Relaxed crystal structures

NpAs (Fm-3m), relaxed in PBE:
{"group": "Fm-3m", "cell": {"a": 5.832}, "sites": [["Np", "4a", 0, 0, 0], ["As", "4b", 0.5, 0.5, 0.5]]}

Np3As4 (I-43d), relaxed in PBE:
{"group": "I-43d", "cell": {"a": 8.508}, "sites": [["Np", "12a", 0.375, 0, 0.25], ["As", "16c", 0.0797, 0.0797, 0.0797]]}

NpAsTe (P4/nmm), relaxed in PBE:
{"group": "P4/nmm", "origin": 2, "cell": {"a": 4.127, "c": 8.943}, "sites": [["As", "2a", 0.75, 0.25, 0], ["Np", "2c", 0.25, 0.25, 0.2488], ["Te", "2c", 0.25, 0.25, 0.6292]]}

Np2AsTe (R-3m), relaxed in PBE:
{"group": "R-3m", "cell": {"a": 4.274, "c": 20.834}, "sites": [["As", "3a", 0, 0, 0], ["Te", "3b", 0, 0, 0.5], ["Np", "6c", 0, 0, 0.259]]}

Np2AsTe (P4/mmm), relaxed in PBE:
{"group": "P4/mmm", "cell": {"a": 4.282, "c": 6.06}, "sites": [["As", "1a", 0, 0, 0], ["Te", "1d", 0.5, 0.5, 0.5], ["Np", "1c", 0.5, 0.5, 0], ["Np", "1b", 0, 0, 0.5]]}

NpAs (Pm-3m), relaxed in PBE:
{"group": "Pm-3m", "cell": {"a": 3.504}, "sites": [["Np", "1a", 0, 0, 0], ["As", "1b", 0.5, 0.5, 0.5]]}

Np4As2Te (I-42d), relaxed in PBE:
{"group": "I-42d", "cell": {"a": 8.826, "c": 8.928}, "sites": [["Te", "4a", 0, 0, 0], ["As", "8d", 0.3659, 0.25, 0.125], ["Np", "16e", 0.0809, 0.3359, 0.9384]]}

SrNp3As3 (R3c), relaxed in PBE:
{"group": "R3c", "cell": {"a": 12.618, "c": 7.669}, "sites": [["Sr", "6a", 0, 0, 0.155], ["Np", "18b", 0.8869, 0.2605, 0.6249], ["As", "18b", 0.8236, 0.0374, 0.4266]]}

Np2AsPo (R-3m), relaxed in PBE:
{"group": "R-3m", "cell": {"a": 4.306, "c": 43.442}, "sites": [["Np", "3a", 0, 0, 0], ["Np", "3b", 0, 0, 0.5], ["Np", "6c", 0, 0, 0.2619], ["As", "6c", 0, 0, 0.3703], ["Po", "6c", 0, 0, 0.1202]]}
